Relaxed structures from a DFT study of the reaction HfCl4 → HfCl3* + Cl* (dissociative adsorption) on bare Co(0001)

They can include metastable forms and reference structures, such as a clean host or a free molecule. Learned potentials proposed many of the starting structures, and made any amorphous part.

A slab (Cl4Co64Hf, net moment 114.4 μB), relaxed in r2SCAN+rVV10 with the first 32 atoms held:
69
Lattice="9.8533 0 0 -4.9267 8.5332 0 0 0 25" pbc="T T F"
Co 0 1.422 6
Co 2.463 1.422 6
Co 4.927 1.422 6
Co 7.39 1.422 6
Co -1.232 3.555 6
Co 1.232 3.555 6
Co 3.695 3.555 6
Co 6.158 3.555 6
Co -2.463 5.689 6
Co 0 5.689 6
Co 2.463 5.689 6
Co 4.927 5.689 6
Co -3.695 7.822 6
Co -1.232 7.822 6
Co 1.232 7.822 6
Co 3.695 7.822 6
Co 1.232 0.711 8.001
Co 3.695 0.711 8.001
Co 6.158 0.711 8.001
Co 8.622 0.711 8.001
Co 0 2.844 8.001
Co 2.463 2.844 8.001
Co 4.927 2.844 8.001
Co 7.39 2.844 8.001
Co -1.232 4.978 8.001
Co 1.232 4.978 8.001
Co 3.695 4.978 8.001
Co 6.158 4.978 8.001
Co -2.463 7.111 8.001
Co 0 7.111 8.001
Co 2.463 7.111 8.001
Co 4.927 7.111 8.001
Co 2.42 1.445 10.028
Co 4.967 1.464 10.023
Co -1.238 3.559 10.039
Co 4.924 5.691 10.05
Co -1.246 7.768 10.023
Co -0.007 1.418 10.072
Co 7.389 1.421 10.068
Co 3.695 3.533 10.095
Co 1.231 3.567 10.069
Co 6.144 3.566 10.089
Co -2.478 5.697 10.089
Co 0.003 5.691 10.071
Co 2.465 5.694 10.052
Co -3.676 7.832 10.091
Co 1.215 7.833 10.095
Co 3.69 7.82 10.052
Co 3.712 0.702 11.771
Co 1.221 0.736 12.049
Co 6.159 0.708 12.046
Co 8.619 0.706 11.965
Co 2.439 2.84 12.043
Co 7.388 2.844 11.968
Co -0.023 2.859 11.972
Co -1.232 4.979 11.97
Co 1.236 4.982 11.967
Co 3.69 4.972 11.966
Co 6.144 4.988 11.98
Co 0 7.111 12.045
Co 2.484 7.1 11.997
Co 4.932 7.122 11.965
Co 4.927 2.837 12.125
Co -2.458 7.118 12.124
Hf 3.69 0.715 14.08
Cl 0.967 7.967 14.215
Cl 1.54 1.957 14.306
Cl -2.386 7.163 14.649
Cl 4.919 2.749 14.659

A slab (Cl4Co64Hf, net moment 114.5 μB), relaxed in r2SCAN+rVV10 with the first 32 atoms held:
69
Lattice="9.8533 0 0 -4.9267 8.5332 0 0 0 25" pbc="T T F"
Co 0 1.422 6
Co 2.463 1.422 6
Co 4.927 1.422 6
Co 7.39 1.422 6
Co -1.232 3.555 6
Co 1.232 3.555 6
Co 3.695 3.555 6
Co 6.158 3.555 6
Co -2.463 5.689 6
Co 0 5.689 6
Co 2.463 5.689 6
Co 4.927 5.689 6
Co -3.695 7.822 6
Co -1.232 7.822 6
Co 1.232 7.822 6
Co 3.695 7.822 6
Co 1.232 0.711 8.001
Co 3.695 0.711 8.001
Co 6.158 0.711 8.001
Co 8.622 0.711 8.001
Co 0 2.844 8.001
Co 2.463 2.844 8.001
Co 4.927 2.844 8.001
Co 7.39 2.844 8.001
Co -1.232 4.978 8.001
Co 1.232 4.978 8.001
Co 3.695 4.978 8.001
Co 6.158 4.978 8.001
Co -2.463 7.111 8.001
Co 0 7.111 8.001
Co 2.463 7.111 8.001
Co 4.927 7.111 8.001
Co 2.417 1.429 10.036
Co 4.959 1.443 10.023
Co -1.235 3.557 10.044
Co -1.245 7.79 10.043
Co -0.001 1.414 10.084
Co 7.385 1.418 10.076
Co 3.691 3.548 10.059
Co 1.226 3.567 10.058
Co 6.154 3.566 10.069
Co -2.475 5.697 10.086
Co 0.001 5.696 10.069
Co 2.461 5.7 10.059
Co 4.926 5.691 10.05
Co -3.679 7.838 10.098
Co 1.22 7.835 10.106
Co 3.686 7.82 10.06
Co 3.705 0.734 11.832
Co 8.621 0.712 11.972
Co 4.916 2.83 12.016
Co 7.384 2.841 11.975
Co -0.013 2.858 11.974
Co 2.475 2.854 11.982
Co -1.228 4.97 11.974
Co 1.237 4.967 11.967
Co 3.692 4.975 11.965
Co 6.136 4.968 11.978
Co -0.006 7.108 12.034
Co 2.479 7.098 12.022
Co 4.927 7.117 11.964
Co 1.233 0.734 12.107
Co 6.14 0.731 12.079
Co -2.456 7.087 12.089
Cl 1.005 7.876 14.119
Hf 3.534 0.473 14.178
Cl 1.239 1.287 14.487
Cl -2.226 6.723 14.536
Cl 4.528 2.27 15.341

A slab (Cl4Co64Hf, net moment 114.4 μB), relaxed in r2SCAN+rVV10 with the first 32 atoms held:
69
Lattice="9.8533 0 0 -4.9267 8.5332 0 0 0 25" pbc="T T F"
Co 0 1.422 6
Co 2.463 1.422 6
Co 4.927 1.422 6
Co 7.39 1.422 6
Co -1.232 3.556 6
Co 1.232 3.556 6
Co 3.695 3.556 6
Co 6.158 3.556 6
Co -2.463 5.689 6
Co 0 5.689 6
Co 2.463 5.689 6
Co 4.927 5.689 6
Co -3.695 7.822 6
Co -1.232 7.822 6
Co 1.232 7.822 6
Co 3.695 7.822 6
Co 1.232 0.711 8.001
Co 3.695 0.711 8.001
Co 6.158 0.711 8.001
Co 8.622 0.711 8.001
Co 0 2.844 8.001
Co 2.463 2.844 8.001
Co 4.927 2.844 8.001
Co 7.39 2.844 8.001
Co -1.232 4.978 8.001
Co 1.232 4.978 8.001
Co 3.695 4.978 8.001
Co 6.158 4.978 8.001
Co -2.463 7.111 8.001
Co 0 7.111 8.001
Co 2.463 7.111 8.001
Co 4.927 7.111 8.001
Co 2.457 1.424 10.049
Co -1.226 3.499 10.022
Co -2.514 5.731 10.024
Co 0.032 5.711 10.027
Co 3.691 7.825 10.038
Co 0.005 1.429 10.088
Co 4.917 1.428 10.054
Co 7.377 1.423 10.07
Co 1.203 3.565 10.092
Co 3.691 3.552 10.053
Co 6.167 3.566 10.096
Co 2.461 5.684 10.072
Co 4.917 5.686 10.069
Co -3.69 7.831 10.089
Co -1.242 7.8 10.093
Co 1.221 7.832 10.071
Co -1.257 4.967 11.771
Co 1.239 0.721 11.977
Co 3.691 0.701 11.966
Co 6.147 0.716 11.966
Co 8.614 0.711 11.969
Co 4.899 2.833 11.997
Co 7.381 2.842 12.047
Co 2.449 2.853 11.964
Co 1.23 5.002 12.047
Co 3.689 4.972 11.964
Co 6.149 4.975 12.047
Co 0.017 7.104 12.042
Co 2.477 7.123 11.974
Co 4.919 7.111 11.968
Co -0.013 2.85 12.125
Co -2.468 7.103 12.127
Hf -1.24 4.97 14.081
Cl 6.406 3.699 14.217
Cl 0.913 6.211 14.309
Cl -0.098 2.886 14.659
Cl -2.47 7.006 14.657

A slab (Cl4Co64Hf, net moment 114.5 μB), relaxed in r2SCAN+rVV10 with the first 32 atoms held:
69
Lattice="9.8533 0 0 -4.9267 8.5332 0 0 0 25" pbc="T T F"
Co 0 1.422 6
Co 2.463 1.422 6
Co 4.927 1.422 6
Co 7.39 1.422 6
Co -1.232 3.555 6
Co 1.232 3.555 6
Co 3.695 3.555 6
Co 6.158 3.555 6
Co -2.463 5.689 6
Co 0 5.689 6
Co 2.463 5.689 6
Co 4.927 5.689 6
Co -3.695 7.822 6
Co -1.232 7.822 6
Co 1.232 7.822 6
Co 3.695 7.822 6
Co 1.232 0.711 8.001
Co 3.695 0.711 8.001
Co 6.158 0.711 8.001
Co 8.622 0.711 8.001
Co 0 2.844 8.001
Co 2.463 2.844 8.001
Co 4.927 2.844 8.001
Co 7.39 2.844 8.001
Co -1.232 4.978 8.001
Co 1.232 4.978 8.001
Co 3.695 4.978 8.001
Co 6.158 4.978 8.001
Co -2.463 7.111 8.001
Co 0 7.111 8.001
Co 2.463 7.111 8.001
Co 4.927 7.111 8.001
Co 2.429 1.431 10.025
Co 4.937 1.45 10.038
Co 7.395 1.426 10.049
Co 1.226 3.567 10.048
Co 2.463 5.691 10.044
Co -1.226 7.783 10.05
Co 3.691 7.823 10.05
Co -0.003 1.418 10.07
Co 3.706 3.542 10.082
Co -1.239 3.569 10.061
Co 6.14 3.56 10.102
Co -2.471 5.681 10.099
Co -0.011 5.697 10.103
Co 4.931 5.693 10.057
Co -3.685 7.828 10.083
Co 1.213 7.817 10.069
Co 3.672 0.712 11.867
Co 1.24 0.721 12.045
Co 6.157 0.719 11.955
Co 8.624 0.715 11.978
Co 0 2.847 11.966
Co 2.451 2.841 11.963
Co 7.397 2.823 11.968
Co 1.236 4.973 11.973
Co 3.684 4.98 11.958
Co 6.113 4.976 12.033
Co 2.467 7.108 11.964
Co 4.909 7.128 11.963
Co 4.917 2.83 12.13
Co -1.206 4.953 12.059
Co 0.022 7.144 12.077
Co -2.46 7.154 12.059
Cl -2.515 5.643 13.879
Hf 3.813 0.799 14.233
Cl 4.907 2.852 14.728
Cl 0.309 7.547 14.848
Cl 1.659 0.771 15.155

A slab (Cl4Co64Hf, net moment 114.4 μB), relaxed in r2SCAN+rVV10 with the first 32 atoms held:
69
Lattice="9.8533 0 0 -4.9267 8.5332 0 0 0 25" pbc="T T F"
Co 0 1.422 6
Co 2.463 1.422 6
Co 4.927 1.422 6
Co 7.39 1.422 6
Co -1.232 3.555 6
Co 1.232 3.555 6
Co 3.695 3.555 6
Co 6.158 3.555 6
Co -2.463 5.689 6
Co 0 5.689 6
Co 2.463 5.689 6
Co 4.927 5.689 6
Co -3.695 7.822 6
Co -1.232 7.822 6
Co 1.232 7.822 6
Co 3.695 7.822 6
Co 1.232 0.711 8.001
Co 3.695 0.711 8.001
Co 6.158 0.711 8.001
Co 8.622 0.711 8.001
Co 0 2.844 8.001
Co 2.463 2.844 8.001
Co 4.927 2.844 8.001
Co 7.39 2.844 8.001
Co -1.232 4.978 8.001
Co 1.232 4.978 8.001
Co 3.695 4.978 8.001
Co 6.158 4.978 8.001
Co -2.463 7.111 8.001
Co 0 7.111 8.001
Co 2.463 7.111 8.001
Co 4.927 7.111 8.001
Co 2.43 1.429 10.014
Co 7.392 1.421 10.043
Co 4.937 1.453 10.038
Co -1.24 3.559 10.043
Co 2.465 5.689 10.045
Co -1.227 7.783 10.044
Co -0.006 1.419 10.071
Co 3.705 3.542 10.073
Co 1.223 3.567 10.054
Co 6.136 3.566 10.099
Co -2.475 5.685 10.081
Co 0.003 5.706 10.088
Co 4.926 5.7 10.087
Co -3.697 7.833 10.109
Co 1.209 7.821 10.072
Co 3.698 7.817 10.055
Co 3.667 0.707 11.855
Co 6.161 0.712 11.953
Co 8.616 0.702 11.967
Co 1.24 0.763 12.034
Co 2.461 2.841 11.968
Co 7.394 2.843 11.966
Co -0.007 2.853 11.973
Co -1.205 4.963 11.967
Co 1.241 4.974 11.978
Co 3.664 4.953 11.962
Co 6.167 4.982 12.035
Co -2.47 7.122 12.05
Co 2.462 7.116 11.959
Co 4.931 2.824 12.122
Co -0.012 7.127 12.123
Co 4.912 7.119 12.06
Cl 6.128 6.347 13.904
Hf 3.808 0.764 14.209
Cl 5.203 2.621 14.721
Cl -0.047 7.26 14.803
Cl 1.674 1.152 15.102

A slab (Cl4Co64Hf, net moment 114.6 μB), relaxed in r2SCAN+rVV10 with the first 32 atoms held:
69
Lattice="9.8533 0 0 -4.9267 8.5332 0 0 0 25" pbc="T T F"
Co 0 1.422 6
Co 2.463 1.422 6
Co 4.927 1.422 6
Co 7.39 1.422 6
Co -1.232 3.555 6
Co 1.232 3.555 6
Co 3.695 3.555 6
Co 6.158 3.555 6
Co -2.463 5.689 6
Co 0 5.689 6
Co 2.463 5.689 6
Co 4.927 5.689 6
Co -3.695 7.822 6
Co -1.232 7.822 6
Co 1.232 7.822 6
Co 3.695 7.822 6
Co 1.232 0.711 8.001
Co 3.695 0.711 8.001
Co 6.158 0.711 8.001
Co 8.622 0.711 8.001
Co 0 2.844 8.001
Co 2.463 2.844 8.001
Co 4.927 2.844 8.001
Co 7.39 2.844 8.001
Co -1.232 4.978 8.001
Co 1.232 4.978 8.001
Co 3.695 4.978 8.001
Co 6.158 4.978 8.001
Co -2.463 7.111 8.001
Co 0 7.111 8.001
Co 2.463 7.111 8.001
Co 4.927 7.111 8.001
Co 4.925 1.419 10.043
Co 7.387 1.432 10.042
Co 1.227 3.563 10.046
Co 4.935 5.663 10.014
Co 3.658 7.823 10.039
Co -3.668 7.854 10.044
Co 0.01 1.409 10.072
Co 2.443 1.422 10.09
Co 3.687 3.548 10.054
Co -1.232 3.567 10.056
Co 6.16 3.559 10.073
Co -2.475 5.688 10.11
Co -0.012 5.689 10.088
Co 2.467 5.71 10.073
Co -1.225 7.821 10.081
Co 1.23 7.804 10.099
Co 4.941 7.094 11.854
Co 3.692 0.747 11.967
Co 6.154 0.721 11.968
Co 8.618 0.72 11.952
Co -0.006 2.846 11.961
Co 4.921 2.839 11.975
Co 7.399 2.849 11.971
Co 2.459 2.861 11.98
Co 1.267 4.968 11.962
Co 3.697 4.982 11.967
Co 6.106 4.965 12.037
Co -2.473 7.105 12.048
Co -0.01 7.122 12.035
Co 1.22 0.699 12.128
Co -1.233 4.967 12.062
Co 2.477 7.13 12.122
Cl -1.172 6.408 13.903
Hf 4.82 7.185 14.208
Cl 2.513 7.45 14.723
Cl 1.121 0.602 14.796
Cl 5.568 5.154 15.111

A slab (Cl4Co64Hf, net moment 114.5 μB), relaxed in r2SCAN+rVV10 with the first 32 atoms held:
69
Lattice="9.8533 0 0 -4.9267 8.5332 0 0 0 25" pbc="T T F"
Co 0 1.422 6
Co 2.463 1.422 6
Co 4.927 1.422 6
Co 7.39 1.422 6
Co -1.232 3.556 6
Co 1.232 3.556 6
Co 3.695 3.556 6
Co 6.158 3.556 6
Co -2.463 5.689 6
Co 0 5.689 6
Co 2.463 5.689 6
Co 4.927 5.689 6
Co -3.695 7.822 6
Co -1.232 7.822 6
Co 1.232 7.822 6
Co 3.695 7.822 6
Co 1.232 0.711 8.001
Co 3.695 0.711 8.001
Co 6.158 0.711 8.001
Co 8.622 0.711 8.001
Co 0 2.844 8.001
Co 2.463 2.844 8.001
Co 4.927 2.844 8.001
Co 7.39 2.844 8.001
Co -1.232 4.978 8.001
Co 1.232 4.978 8.001
Co 3.695 4.978 8.001
Co 6.158 4.978 8.001
Co -2.463 7.111 8.001
Co 0 7.111 8.001
Co 2.463 7.111 8.001
Co 4.927 7.111 8.001
Co 7.406 1.4 10.042
Co -1.216 3.586 10.021
Co 1.235 3.554 10.043
Co 6.12 3.553 10.029
Co 2.462 5.688 10.047
Co 4.917 5.697 10.049
Co -0.022 1.419 10.078
Co 2.46 1.417 10.056
Co 4.917 1.441 10.085
Co 3.701 3.55 10.092
Co -2.456 5.694 10.081
Co -0.01 5.701 10.089
Co -3.686 7.817 10.063
Co -1.236 7.827 10.097
Co 1.211 7.814 10.055
Co 3.695 7.842 10.085
Co 6.171 0.716 11.941
Co 7.394 2.867 11.866
Co 1.202 0.726 11.958
Co 3.682 0.752 12.031
Co 2.446 2.843 11.969
Co -0.004 2.85 11.967
Co -1.234 4.943 12.036
Co 1.236 4.973 11.97
Co 3.692 4.984 11.977
Co 6.16 4.973 11.962
Co 0.031 7.097 12.047
Co 2.459 7.1 11.961
Co 4.929 7.099 11.967
Co 8.6 0.707 12.143
Co 4.943 2.85 12.123
Co -2.505 7.093 12.05
Cl -1.225 7.851 13.866
Hf 7.363 2.715 14.225
Cl 8.299 0.589 14.742
Cl 5.068 2.836 14.807
Cl -1.234 4.448 15.167
